Relaxed structures: Pnma Ni2Si(100) on P-4m2 AlGaAs2(001) [zincblende (100)]

5 cells of Ni2Si(100) on 8 of AlGaAs2(001), with [011] along [010]; the film is strained by +2.2% and −3.4% in the plane and +1.6% along its normal. The learned potential PET-MAD placed the film on the substrate, for up to three pairs of terminations. DFT then relaxed up to 6 Å on each side of the interface, with the rest of the substrate held and the rest of the film rigid, and the same atoms of each slab alone.

The interface (32 Al, 64 As, 32 Ga, 100 Ni and 50 Si atoms), relaxed in r2SCAN+rVV10:
278
Lattice="0 7.9918 0 -15.9836 0 0 0 0 48" pbc="T T F"
Ga -7.992 0 7.405
Ga 0 0 7.405
Ga -11.988 3.996 7.405
Ga -3.996 3.996 7.405
As -11.988 1.713 7.457
As -3.996 1.713 7.457
As -7.994 2.283 7.453
As -0.003 2.283 7.453
As -7.992 5.709 7.457
As 0 5.709 7.457
As -11.99 6.279 7.453
As -3.999 6.279 7.453
Al -13.987 1.995 8.948
Al -9.991 1.995 8.95
Al -5.995 1.995 8.948
Al -1.999 1.995 8.95
Al -13.987 5.99 8.95
Al -9.991 5.991 8.948
Al -5.995 5.99 8.95
Al -1.999 5.991 8.948
As -13.98 3.992 10.386
As -9.995 3.994 10.386
As -5.988 3.992 10.386
As -2.003 3.994 10.386
As -13.991 7.989 10.386
As -9.984 7.988 10.386
As -5.999 7.989 10.386
As -1.992 7.988 10.386
Ga -11.988 0 11.799
Ga -7.992 0 11.799
Ga -3.996 0 11.799
Ga 0 0 11.799
Ga -11.988 3.996 11.799
Ga -7.992 3.996 11.799
Ga -3.996 3.996 11.799
Ga 0 3.996 11.799
As -11.988 1.998 13.22
As -7.992 1.998 13.22
As -3.996 1.998 13.22
As 0 1.998 13.22
As -11.988 5.994 13.22
As -7.992 5.994 13.22
As -3.996 5.994 13.22
As 0 5.994 13.22
Al -13.986 1.998 14.635
Al -9.99 1.998 14.635
Al -5.994 1.998 14.635
Al -1.998 1.998 14.635
Al -13.986 5.994 14.635
Al -9.99 5.994 14.635
Al -5.994 5.994 14.635
Al -1.998 5.994 14.635
As -13.986 0 16.05
As -9.99 0 16.05
As -5.994 0 16.05
As -1.998 0 16.05
As -13.986 3.996 16.05
As -9.99 3.996 16.05
As -5.994 3.996 16.05
As -1.998 3.996 16.05
Ga -11.988 0 17.471
Ga -7.992 0 17.471
Ga -3.996 0 17.471
Ga 0 0 17.471
Ga -11.988 3.996 17.471
Ga -7.992 3.996 17.471
Ga -3.996 3.996 17.471
Ga 0 3.996 17.471
As -11.988 1.998 18.892
As -7.992 1.998 18.892
As -3.996 1.998 18.892
As 0 1.998 18.892
As -11.988 5.994 18.892
As -7.992 5.994 18.892
As -3.996 5.994 18.892
As 0 5.994 18.892
Al -13.986 1.998 20.307
Al -9.99 1.998 20.307
Al -5.994 1.998 20.307
Al -1.998 1.998 20.307
Al -13.986 5.994 20.307
Al -9.99 5.994 20.307
Al -5.994 5.994 20.307
Al -1.998 5.994 20.307
As -13.986 0 21.722
As -9.99 0 21.722
As -5.994 0 21.722
As -1.998 0 21.722
As -13.986 3.996 21.722
As -9.99 3.996 21.722
As -5.994 3.996 21.722
As -1.998 3.996 21.722
Ga -11.989 0.086 23.103
Ga -0.009 0.07 23.138
Ga -0.006 3.997 23.084
Ga -11.993 4.054 23.096
Ga -3.999 7.91 23.149
Ga -3.998 3.892 23.182
Ga -7.966 3.989 23.158
Ga -7.985 7.97 23.171
As -15.982 5.995 24.435
As -11.992 2.09 24.514
As -12.003 6.073 24.452
As -7.91 1.99 24.601
As -0.042 2.083 24.591
As -4.03 5.903 24.583
As -7.974 5.964 24.617
As -3.986 1.85 24.659
Al -14.003 6.253 25.832
Al -9.974 2.001 25.894
Al -13.978 2.341 25.938
Al -1.948 5.759 25.87
Al -10.073 5.882 25.913
Al -1.98 1.761 26.115
Al -5.99 5.996 26.117
Al -5.965 1.92 26.153
As -14.369 0.315 27.183
As -9.908 7.923 27.176
As -13.879 4.407 27.344
As -10.356 3.904 27.365
As -1.472 7.593 27.395
As -2.296 3.802 27.47
As -5.805 3.986 27.539
As -5.933 7.963 27.701
Ga -12.205 7.763 28.062
Ga -3.534 6.734 28.317
Ga -8.293 4.642 28.366
Ga -0.065 4.858 28.362
Ni -4.013 4.503 29.042
Ni -7.302 6.705 29.184
Ni -13.888 1.048 29.342
Ni -1.089 2.867 29.282
Ni -10.277 7.896 29.399
Ni -10.554 3.376 29.645
Ni -13.868 4.965 29.646
Ni -1.038 6.7 29.599
Ni -4.598 0.281 29.691
Ni -7.529 1.735 29.763
Ni -6.457 4.143 29.807
Si -11.728 1.364 30.324
Si -14.945 2.908 30.277
Ni -3.263 2.448 30.446
Si -2.176 4.519 30.398
Si -11.717 5.172 30.41
Ni -9.506 5.654 30.356
Si -5.43 6.118 30.387
Si -14.875 6.967 30.435
Ni -12.638 7.169 30.38
Si -2.254 0.507 30.461
Ni -0.055 0.897 30.496
Si -5.462 2.215 30.598
Si -8.516 7.764 30.668
Si -8.518 3.634 30.783
Ni -0.004 4.9 30.949
Ni -3.251 6.447 30.905
Ni -12.777 3.211 30.993
Ni -9.597 1.672 31.181
Ni -6.394 0.091 31.251
Ni -4.479 4.222 31.577
Ni -7.426 5.708 31.626
Ni -13.859 1.001 31.704
Ni -1.119 2.703 31.698
Ni -10.648 7.43 31.744
Ni -13.641 5.558 32.042
Ni -4.046 0.745 32.083
Ni -10.469 3.977 32.091
Ni -0.865 7.159 32.058
Ni -7.202 2.362 32.164
Ni -14.778 3.284 32.604
Ni -2.004 4.913 32.648
Ni -11.596 1.671 32.705
Ni -5.163 6.463 32.697
Ni -8.373 0.097 32.882
Si -15.815 1.203 32.878
Si -3.042 2.835 32.863
Si -9.404 5.973 32.887
Si -12.616 7.563 32.901
Si -6.207 4.404 33
Si -12.615 3.638 33.218
Si -15.792 5.246 33.194
Si -2.983 6.877 33.175
Si -6.183 0.404 33.431
Si -9.442 2.027 33.382
Ni -8.392 4.073 33.541
Ni -1.978 0.927 33.553
Ni -5.158 2.477 33.557
Ni -11.58 5.673 33.56
Ni -14.779 7.279 33.56
Ni -13.649 1.59 34.108
Ni -0.823 3.214 34.105
Ni -4.022 4.77 34.087
Ni -7.242 6.313 34.119
Ni -10.476 7.941 34.149
Ni -13.942 4.964 34.543
Ni -1.151 6.563 34.543
Ni -4.281 0.156 34.576
Ni -7.525 1.815 34.609
Ni -10.763 3.404 34.571
Ni -15.976 0.875 35.195
Ni -3.19 2.473 35.195
Ni -6.386 4.071 35.195
Ni -9.583 5.67 35.195
Ni -12.78 7.268 35.195
Si -11.75 1.34 35.423
Si -14.947 2.938 35.423
Si -2.16 4.537 35.423
Si -5.357 6.135 35.423
Si -8.553 7.733 35.423
Si -2.16 0.541 35.8
Si -5.356 2.139 35.8
Si -8.553 3.738 35.8
Si -11.75 5.336 35.8
Si -14.947 6.934 35.8
Ni -6.388 0.07 36.038
Ni -9.585 1.668 36.038
Ni -12.782 3.266 36.038
Ni -15.979 4.865 36.038
Ni -3.192 6.463 36.038
Ni -13.905 1.024 36.578
Ni -1.118 2.623 36.578
Ni -4.315 4.221 36.578
Ni -7.512 5.82 36.578
Ni -10.708 7.418 36.578
Ni -4.083 0.691 37.029
Ni -7.28 2.289 37.029
Ni -10.476 3.887 37.029
Ni -13.673 5.486 37.029
Ni -0.886 7.084 37.029
Ni -8.38 0.086 37.695
Ni -11.577 1.685 37.695
Ni -14.773 3.283 37.695
Ni -1.986 4.881 37.695
Ni -5.183 6.48 37.695
Si -15.808 1.213 37.83
Si -3.021 2.811 37.83
Si -6.218 4.409 37.83
Si -9.415 6.008 37.83
Si -12.611 7.606 37.83
Si -6.227 0.395 38.345
Si -9.423 1.994 38.345
Si -12.62 3.592 38.345
Si -15.817 5.191 38.345
Si -3.03 6.789 38.345
Ni -1.986 0.887 38.351
Ni -5.182 2.486 38.351
Ni -8.379 4.084 38.351
Ni -11.576 5.683 38.351
Ni -14.772 7.281 38.351
Ni -13.676 1.482 39.083
Ni -0.889 3.081 39.083
Ni -4.085 4.679 39.083
Ni -7.282 6.277 39.083
Ni -10.479 7.876 39.083
Ni -4.236 0.383 39.527
Ni -7.433 1.982 39.527
Ni -10.63 3.58 39.527
Ni -13.827 5.178 39.527
Ni -1.04 6.777 39.527
Ni -15.948 0.934 40.097
Ni -3.161 2.532 40.097
Ni -6.358 4.131 40.097
Ni -9.555 5.729 40.097
Ni -12.752 7.327 40.097
Si -11.715 1.409 40.244
Si -14.912 3.008 40.244
Si -2.125 4.606 40.244
Si -5.322 6.205 40.244
Si -8.518 7.803 40.244
Si -2.146 0.566 40.645
Si -5.343 2.164 40.645
Si -8.54 3.762 40.645
Si -11.736 5.361 40.645
Si -14.933 6.959 40.645
Ni -6.368 0.116 40.682
Ni -9.565 1.715 40.682
Ni -12.761 3.313 40.682
Ni -15.958 4.911 40.682
Ni -3.171 6.51 40.682

The strained slab of Pnma Ni2Si(100) alone (100 Ni and 50 Si atoms), relaxed in r2SCAN+rVV10:
150
Lattice="0 7.9918 0 -15.9836 0 0 0 0 25.6" pbc="T T F"
Ni -13.825 1.191 7.135
Ni -1.038 2.789 7.135
Ni -4.235 4.388 7.135
Ni -7.431 5.988 7.135
Ni -10.628 7.585 7.135
Ni -4.325 0.209 7.439
Ni -7.523 1.808 7.44
Ni -10.719 3.405 7.44
Ni -13.915 5.004 7.439
Ni -1.129 6.603 7.439
Si -2.169 0.525 7.976
Si -11.742 1.362 7.963
Si -5.367 2.124 7.976
Si -14.938 2.96 7.963
Si -8.564 3.72 7.983
Si -2.151 4.559 7.962
Si -11.759 5.32 7.978
Si -5.348 6.158 7.963
Si -14.957 6.918 7.977
Si -8.545 7.756 7.963
Ni -0.007 0.858 8.256
Ni -3.204 2.456 8.256
Ni -6.4 4.055 8.256
Ni -9.596 5.653 8.256
Ni -12.794 7.251 8.256
Ni -6.402 0.056 8.691
Ni -9.599 1.653 8.692
Ni -12.795 3.252 8.692
Ni -0.008 4.851 8.691
Ni -3.205 6.45 8.691
Ni -13.879 1.074 9.496
Ni -1.092 2.672 9.496
Ni -4.289 4.271 9.496
Ni -7.485 5.869 9.496
Ni -10.682 7.467 9.496
Ni -4.037 0.776 9.86
Ni -7.234 2.374 9.86
Ni -10.43 3.972 9.86
Ni -13.627 5.571 9.86
Ni -0.84 7.169 9.86
Ni -8.371 0.101 10.347
Ni -11.568 1.699 10.347
Ni -14.765 3.298 10.347
Ni -1.978 4.896 10.347
Ni -5.174 6.495 10.347
Si -15.808 1.209 10.65
Si -3.022 2.807 10.65
Si -6.218 4.406 10.65
Si -12.612 7.602 10.65
Si -9.415 6.004 10.65
Si -6.19 0.467 10.921
Si -9.387 2.065 10.922
Si -12.584 3.663 10.922
Si -15.781 5.262 10.921
Si -2.993 6.86 10.921
Ni -1.975 0.904 11.33
Ni -5.172 2.502 11.33
Ni -8.368 4.101 11.33
Ni -11.565 5.699 11.33
Ni -14.762 7.297 11.33
Ni -10.409 0.026 11.87
Ni -13.606 1.625 11.87
Ni -0.819 3.223 11.87
Ni -4.015 4.822 11.87
Ni -7.212 6.42 11.87
Ni -4.346 0.161 12.31
Ni -7.543 1.759 12.31
Ni -10.74 3.357 12.31
Ni -13.937 4.956 12.31
Ni -1.15 6.554 12.31
Ni -15.976 0.874 12.943
Ni -3.189 2.473 12.943
Ni -6.385 4.071 12.943
Ni -9.582 5.669 12.943
Ni -12.779 7.268 12.943
Si -11.749 1.339 13.171
Si -14.946 2.938 13.171
Si -2.159 4.536 13.171
Si -5.356 6.134 13.171
Si -8.552 7.733 13.171
Si -2.159 0.54 13.548
Si -5.356 2.139 13.548
Si -8.552 3.737 13.548
Si -11.749 5.335 13.548
Si -14.946 6.934 13.548
Ni -6.388 0.069 13.786
Ni -9.584 1.667 13.786
Ni -12.781 3.266 13.786
Ni -15.978 4.864 13.786
Ni -3.191 6.463 13.786
Ni -13.904 1.024 14.326
Ni -1.117 2.622 14.326
Ni -4.314 4.221 14.326
Ni -7.511 5.819 14.326
Ni -10.707 7.418 14.326
Ni -4.082 0.69 14.777
Ni -7.279 2.288 14.777
Ni -10.476 3.887 14.777
Ni -13.672 5.485 14.777
Ni -0.885 7.083 14.777
Ni -8.379 0.086 15.443
Ni -11.576 1.684 15.443
Ni -14.772 3.282 15.443
Ni -1.985 4.881 15.443
Ni -5.182 6.479 15.443
Si -15.807 1.212 15.578
Si -3.02 2.811 15.578
Si -6.217 4.409 15.578
Si -9.414 6.007 15.578
Si -12.61 7.606 15.578
Si -6.226 0.395 16.093
Ni -1.984 0.887 16.1
Si -9.422 1.993 16.093
Ni -5.181 2.485 16.1
Si -12.619 3.592 16.093
Ni -8.378 4.084 16.1
Si -15.816 5.19 16.093
Ni -11.575 5.682 16.1
Si -3.029 6.788 16.093
Ni -14.771 7.28 16.1
Ni -13.675 1.482 16.831
Ni -0.888 3.08 16.831
Ni -4.084 4.679 16.831
Ni -7.281 6.277 16.831
Ni -10.478 7.875 16.831
Ni -4.235 0.383 17.275
Ni -7.432 1.981 17.275
Ni -10.629 3.579 17.275
Ni -13.826 5.178 17.275
Ni -1.039 6.776 17.275
Ni -15.947 0.933 17.845
Ni -3.16 2.532 17.845
Ni -6.357 4.13 17.845
Ni -9.554 5.729 17.845
Ni -12.751 7.327 17.845
Si -11.714 1.409 17.992
Si -14.911 3.007 17.992
Si -2.124 4.606 17.992
Si -5.321 6.204 17.992
Si -8.517 7.802 17.992
Ni -6.367 0.116 18.43
Si -2.145 0.565 18.393
Ni -9.564 1.714 18.43
Si -5.342 2.163 18.393
Ni -12.76 3.312 18.43
Si -8.539 3.762 18.393
Ni -15.957 4.911 18.43
Si -11.735 5.36 18.393
Ni -3.17 6.509 18.43
Si -14.932 6.958 18.393

The interface (32 Al, 64 As, 32 Ga, 100 Ni and 50 Si atoms), relaxed in r2SCAN+rVV10:
278
Lattice="0 7.9918 0 -15.9836 0 0 0 0 48" pbc="T T F"
Ga -7.992 0 7.325
Ga 0 0 7.325
Ga -11.988 3.996 7.325
Ga -3.996 3.996 7.325
As -11.988 1.713 7.377
As -3.996 1.713 7.377
As -7.994 2.283 7.374
As -0.003 2.283 7.374
As -7.992 5.709 7.377
As 0 5.709 7.377
As -11.99 6.279 7.374
As -3.999 6.279 7.374
Al -13.987 1.995 8.868
Al -9.991 1.995 8.87
Al -5.995 1.995 8.868
Al -1.999 1.995 8.87
Al -13.987 5.99 8.87
Al -9.991 5.991 8.868
Al -5.995 5.99 8.87
Al -1.999 5.991 8.868
As -13.98 3.992 10.306
As -9.995 3.994 10.306
As -5.988 3.992 10.306
As -2.003 3.994 10.306
As -13.991 7.989 10.306
As -9.984 7.988 10.306
As -5.999 7.989 10.306
As -1.992 7.988 10.306
Ga -11.988 0 11.719
Ga -7.992 0 11.719
Ga -3.996 0 11.719
Ga 0 0 11.719
Ga -11.988 3.996 11.719
Ga -7.992 3.996 11.719
Ga -3.996 3.996 11.719
Ga 0 3.996 11.719
As -11.988 1.998 13.14
As -7.992 1.998 13.14
As -3.996 1.998 13.14
As 0 1.998 13.14
As -11.988 5.994 13.14
As -7.992 5.994 13.14
As -3.996 5.994 13.14
As 0 5.994 13.14
Al -13.986 1.998 14.555
Al -9.99 1.998 14.555
Al -5.994 1.998 14.555
Al -1.998 1.998 14.555
Al -13.986 5.994 14.555
Al -9.99 5.994 14.555
Al -5.994 5.994 14.555
Al -1.998 5.994 14.555
As -13.986 0 15.97
As -9.99 0 15.97
As -5.994 0 15.97
As -1.998 0 15.97
As -13.986 3.996 15.97
As -9.99 3.996 15.97
As -5.994 3.996 15.97
As -1.998 3.996 15.97
Ga -11.988 0 17.391
Ga -7.992 0 17.391
Ga -3.996 0 17.391
Ga 0 0 17.391
Ga -11.988 3.996 17.391
Ga -7.992 3.996 17.391
Ga -3.996 3.996 17.391
Ga 0 3.996 17.391
As -11.988 1.998 18.812
As -7.992 1.998 18.812
As -3.996 1.998 18.812
As 0 1.998 18.812
As -11.988 5.994 18.812
As -7.992 5.994 18.812
As -3.996 5.994 18.812
As 0 5.994 18.812
Al -13.986 1.998 20.227
Al -9.99 1.998 20.227
Al -5.994 1.998 20.227
Al -1.998 1.998 20.227
Al -13.986 5.994 20.227
Al -9.99 5.994 20.227
Al -5.994 5.994 20.227
Al -1.998 5.994 20.227
As -13.986 0 21.642
As -9.99 0 21.642
As -5.994 0 21.642
As -1.998 0 21.642
As -13.986 3.996 21.642
As -9.99 3.996 21.642
As -5.994 3.996 21.642
As -1.998 3.996 21.642
Ga -7.99 0.021 23.047
Ga -7.992 4.019 23.005
Ga -3.989 7.988 23.02
Ga -15.967 0.111 23.106
Ga -11.993 3.92 23.093
Ga -4 4.037 23.057
Ga -0.008 4.032 23.057
Ga -11.999 7.911 23.064
As -3.934 1.992 24.401
As -7.905 2.059 24.416
As -15.956 6.047 24.425
As -8.101 5.985 24.43
As -11.994 1.876 24.503
As -12.024 5.917 24.532
As -4.013 6.048 24.491
As -15.961 2.14 24.62
Al -9.889 1.843 25.785
Al -5.883 2.104 25.811
Al -6.13 6.13 25.801
Al -1.944 6.115 25.87
Al -2.079 2.113 25.977
Al -14.031 5.791 25.978
Al -10.021 5.794 25.974
Al -13.919 2.076 26.09
As -5.642 4.178 27.175
As -9.696 7.849 27.239
As -14.48 7.913 27.249
As -6.354 0.163 27.273
As -10.163 3.704 27.313
As -2.264 4.177 27.346
As -1.907 0.106 27.378
As -12.734 3.93 27.441
Ga -15.509 4.671 27.734
Ga -4.17 7.238 27.722
Ga -12.276 0.366 28.008
Ga -7.401 3.222 28.491
Ni -4.054 5.024 28.821
Ni -7.901 7.295 28.85
Ni -13.68 2.344 28.98
Ni -0.972 3.679 29.215
Ni -10.446 0.606 29.281
Ni -9.466 3.089 29.504
Ni -6.242 1.225 29.564
Si -14.765 0.084 29.739
Ni -12.633 4.543 29.737
Ni -2.903 7.57 29.651
Si -8.439 5.172 29.834
Si -1.897 1.65 29.879
Si -5.118 3.222 29.881
Ni -15.814 5.984 29.857
Si -11.59 6.548 29.972
Si -11.584 2.56 30.096
Si -1.996 5.569 30.099
Si -8.418 1.086 30.237
Si -14.778 4.071 30.23
Si -5.119 7.322 30.221
Ni -6.173 5.3 30.35
Ni -12.64 0.535 30.511
Ni -15.719 1.996 30.492
Ni -3.001 3.564 30.578
Ni -9.45 6.96 30.681
Ni -4.12 1.354 30.976
Ni -7.329 3.06 30.991
Ni -10.514 4.679 31.076
Ni -13.726 6.307 31.061
Ni -0.887 7.821 31.058
Ni -7.057 7.576 31.435
Ni -3.824 5.901 31.456
Ni -10.307 1.251 31.597
Ni -13.414 2.781 31.564
Ni -0.685 4.297 31.601
Ni -14.584 0.483 32.142
Ni -5.003 3.677 32.124
Ni -8.189 5.315 32.124
Ni -1.798 2.042 32.166
Ni -11.408 6.934 32.225
Si -6.027 1.615 32.285
Si -9.223 3.26 32.314
Si -12.438 4.843 32.286
Si -15.632 6.393 32.33
Si -2.823 7.968 32.288
Si -6.016 5.644 32.598
Si -15.609 2.419 32.728
Si -12.437 0.871 32.764
Si -2.834 3.997 32.782
Ni -8.18 1.315 32.91
Si -9.222 7.228 32.86
Ni -4.99 7.675 32.907
Ni -11.389 2.944 32.983
Ni -14.581 4.491 32.956
Ni -1.81 6.07 32.958
Ni -0.665 0.345 33.532
Ni -3.886 1.934 33.506
Ni -7.054 3.586 33.502
Ni -10.258 5.167 33.542
Ni -13.471 6.752 33.539
Ni -10.543 0.643 34.018
Ni -13.743 2.22 34.008
Ni -0.938 3.789 34.016
Ni -4.183 5.397 33.967
Ni -7.287 6.987 33.965
Ni -6.205 1.281 34.599
Ni -9.401 2.879 34.599
Ni -12.598 4.477 34.599
Ni -15.795 6.076 34.599
Ni -3.008 7.674 34.599
Si -14.765 0.147 34.827
Si -1.978 1.746 34.827
Si -5.175 3.344 34.827
Si -8.372 4.942 34.827
Si -11.568 6.541 34.827
Si -8.371 0.947 35.205
Si -11.568 2.545 35.205
Si -14.765 4.144 35.205
Si -1.978 5.742 35.205
Si -5.175 7.34 35.205
Ni -12.598 0.482 35.432
Ni -15.794 2.08 35.432
Ni -3.007 3.679 35.432
Ni -6.204 5.277 35.432
Ni -9.401 6.875 35.432
Ni -4.132 1.433 35.972
Ni -7.329 3.031 35.972
Ni -10.526 4.629 35.972
Ni -13.723 6.228 35.972
Ni -0.936 7.826 35.972
Ni -10.295 1.096 36.455
Ni -13.492 2.694 36.455
Ni -0.705 4.293 36.455
Ni -3.902 5.891 36.455
Ni -7.099 7.489 36.455
Ni -14.6 0.475 37.068
Ni -1.813 2.074 37.068
Ni -5.01 3.672 37.068
Ni -8.207 5.27 37.068
Ni -11.403 6.869 37.068
Si -6.048 1.595 37.198
Si -9.245 3.193 37.198
Si -12.442 4.792 37.198
Si -15.638 6.39 37.198
Si -2.852 7.988 37.198
Si -12.455 0.769 37.749
Si -15.651 2.367 37.749
Si -2.864 3.965 37.749
Si -6.061 5.564 37.749
Si -9.258 7.162 37.749
Ni -8.219 1.25 37.809
Ni -11.415 2.848 37.809
Ni -14.612 4.446 37.809
Ni -1.825 6.045 37.809
Ni -5.022 7.643 37.809
Ni -0.704 0.297 38.423
Ni -3.9 1.896 38.423
Ni -7.097 3.494 38.423
Ni -10.294 5.093 38.423
Ni -13.49 6.691 38.423
Ni -10.514 0.657 38.96
Ni -13.71 2.256 38.96
Ni -0.923 3.854 38.96
Ni -4.12 5.452 38.96
Ni -7.317 7.051 38.96
Ni -6.238 1.216 39.425
Ni -9.435 2.814 39.425
Ni -12.632 4.413 39.425
Ni -15.829 6.011 39.425
Ni -3.042 7.609 39.425
Si -14.836 0.005 40.027
Si -2.049 1.604 40.027
Si -5.245 3.202 40.027
Si -8.442 4.801 40.027
Si -11.639 6.399 40.027
Ni -12.639 0.403 40.125
Si -8.402 0.881 40.128
Ni -15.835 2.001 40.125
Si -11.599 2.479 40.128
Ni -3.048 3.599 40.125
Si -14.796 4.077 40.128
Ni -6.245 5.198 40.125
Si -2.009 5.676 40.128
Ni -9.442 6.796 40.125
Si -5.206 7.274 40.128
Ni -4.197 1.299 40.762
Ni -7.394 2.897 40.762
Ni -10.591 4.496 40.762
Ni -13.788 6.094 40.762
Ni -1.001 7.692 40.762

The strained slab of Pnma Ni2Si(100) alone (100 Ni and 50 Si atoms), relaxed in r2SCAN+rVV10:
150
Lattice="0 7.9918 0 -15.9836 0 0 0 0 25.6" pbc="T T F"
Ni -10.592 0.537 6.989
Ni -13.792 2.135 6.988
Ni -1.004 3.734 6.989
Ni -4.199 5.331 6.988
Ni -7.4 6.931 6.988
Si -14.788 0.146 7.617
Si -8.439 0.853 7.624
Si -2.001 1.746 7.617
Si -11.639 2.447 7.62
Si -5.197 3.343 7.617
Si -14.834 4.047 7.623
Si -8.396 4.942 7.617
Si -2.047 5.647 7.623
Si -11.59 6.54 7.617
Si -5.245 7.241 7.618
Ni -6.238 1.256 7.665
Ni -9.44 2.857 7.665
Ni -12.633 4.454 7.665
Ni -15.83 6.052 7.665
Ni -3.046 7.652 7.665
Ni -12.629 0.466 8.307
Ni -15.826 2.064 8.308
Ni -3.038 3.664 8.309
Ni -6.236 5.26 8.306
Ni -9.432 6.861 8.309
Ni -4.12 1.498 8.823
Ni -7.319 3.093 8.82
Ni -10.515 4.695 8.822
Ni -13.711 6.291 8.822
Ni -0.926 7.889 8.821
Ni -10.262 1.198 9.356
Ni -13.459 2.796 9.356
Ni -0.672 4.395 9.356
Ni -3.869 5.993 9.356
Ni -7.065 7.591 9.356
Ni -14.596 0.522 9.933
Ni -1.808 2.121 9.934
Ni -5.006 3.719 9.933
Ni -8.202 5.317 9.933
Ni -11.399 6.916 9.934
Si -2.85 0.04 10.059
Si -6.046 1.639 10.059
Si -9.243 3.237 10.059
Si -12.44 4.835 10.06
Si -15.637 6.434 10.059
Si -12.411 0.895 10.494
Si -15.607 2.494 10.495
Si -2.821 4.092 10.496
Si -6.017 5.691 10.493
Si -9.214 7.288 10.496
Ni -8.189 1.349 10.767
Ni -11.386 2.947 10.767
Ni -14.583 4.546 10.767
Ni -1.796 6.144 10.767
Ni -4.992 7.742 10.767
Ni -0.671 0.406 11.321
Ni -3.868 2.005 11.322
Ni -7.065 3.603 11.321
Ni -10.261 5.202 11.322
Ni -13.458 6.8 11.322
Ni -10.546 0.632 11.805
Ni -13.742 2.231 11.805
Ni -0.955 3.829 11.805
Ni -4.152 5.428 11.805
Ni -7.348 7.025 11.805
Ni -6.205 1.319 12.395
Ni -9.402 2.918 12.395
Ni -12.598 4.516 12.395
Ni -15.795 6.114 12.395
Ni -3.008 7.713 12.395
Si -14.765 0.186 12.623
Si -1.978 1.784 12.623
Si -5.175 3.383 12.623
Si -8.372 4.981 12.623
Si -11.569 6.58 12.623
Si -8.372 0.985 13
Si -11.569 2.584 13
Si -14.765 4.182 13
Si -1.978 5.78 13
Si -5.175 7.379 13
Ni -12.598 0.52 13.227
Ni -15.795 2.119 13.227
Ni -3.008 3.717 13.227
Ni -6.205 5.316 13.227
Ni -9.401 6.914 13.227
Ni -4.133 1.471 13.768
Ni -7.329 3.069 13.768
Ni -10.526 4.668 13.768
Ni -13.723 6.266 13.768
Ni -0.936 7.864 13.768
Ni -10.296 1.135 14.25
Ni -13.492 2.733 14.25
Ni -0.705 4.331 14.25
Ni -3.902 5.93 14.25
Ni -7.099 7.528 14.25
Ni -14.6 0.514 14.864
Ni -1.813 2.112 14.864
Ni -5.01 3.711 14.864
Ni -8.207 5.309 14.864
Ni -11.403 6.907 14.864
Si -2.852 0.035 14.994
Si -6.048 1.634 14.994
Si -9.245 3.232 14.994
Si -12.442 4.83 14.994
Si -15.639 6.429 14.994
Si -12.455 0.807 15.545
Si -15.652 2.406 15.545
Si -2.865 4.004 15.545
Si -6.061 5.602 15.545
Si -9.258 7.201 15.545
Ni -8.219 1.288 15.605
Ni -11.416 2.887 15.605
Ni -14.613 4.485 15.605
Ni -1.826 6.083 15.605
Ni -5.022 7.682 15.605
Ni -0.704 0.336 16.218
Ni -3.901 1.935 16.218
Ni -7.097 3.533 16.218
Ni -10.294 5.131 16.218
Ni -13.491 6.73 16.218
Ni -10.514 0.696 16.756
Ni -13.711 2.294 16.756
Ni -0.924 3.893 16.756
Ni -4.12 5.491 16.756
Ni -7.317 7.089 16.756
Ni -6.239 1.254 17.22
Ni -9.435 2.853 17.22
Ni -12.632 4.451 17.22
Ni -15.829 6.05 17.22
Ni -3.042 7.648 17.22
Si -14.836 0.044 17.823
Si -2.049 1.643 17.823
Si -5.246 3.241 17.823
Si -8.442 4.839 17.823
Si -11.639 6.438 17.823
Ni -12.639 0.441 17.92
Si -8.403 0.919 17.923
Ni -15.836 2.04 17.92
Si -11.599 2.518 17.923
Ni -3.049 3.638 17.92
Si -14.796 4.116 17.923
Ni -6.245 5.236 17.92
Si -2.009 5.715 17.923
Ni -9.442 6.835 17.92
Si -5.206 7.313 17.923
Ni -4.198 1.338 18.557
Ni -7.394 2.936 18.557
Ni -10.591 4.534 18.557
Ni -13.788 6.133 18.557
Ni -1.001 7.731 18.557
